Relaxed surfaces of WO3 (Fd-3m)

Miller indices refer to the conventional cell with roughly a = 10.2 Å. A slab's termination, or an adsorbate's site, needn't be the most stable one. Unless it was free, the lattice is the bulk crystal's, which may come from another functional.

A (100) slab with H2O added as an adsorbate (H2O25W8), relaxed in r2SCAN+U with the first 10 atoms held:
35
Lattice="7.2469 0 0 0 7.2469 0 0 0 24.9886" pbc="T T F"
O 6.968 1.283 5.981
O 3.978 5.858 6.072
O 1.862 0.012 6.91
W 0.059 0.433 7.411
W 3.639 6.811 7.434
O 5.466 0.027 7.783
O 3.243 1.347 8.638
O 0.477 1.632 8.645
O 0.425 5.933 8.601
O 3.207 5.685 8.726
O 1.795 3.632 9.43
W 2.108 1.8 9.937
W 1.505 5.401 9.943
O 1.8 0.025 10.442
O 0.344 4.952 11.213
O 0.496 2.212 11.293
O 3.199 2.359 11.254
O 3.026 5.037 11.269
O 5.408 3.735 11.991
W 3.655 3.909 12.538
W 0.03 3.363 12.561
O 1.765 3.677 13.113
O 6.846 5.119 13.815
O 4.079 5.17 13.808
O 6.671 2.353 13.874
O 3.975 2.505 13.878
O 5.046 0.079 14.76
W 5.618 5.495 14.999
W 4.921 1.864 15.338
O 5.266 3.886 15.725
H 0.067 1.957 16.239
O 6.463 1.583 16.49
O 3.705 1.697 16.503
O 6.549 6.146 16.465
H 6.632 7.116 16.653
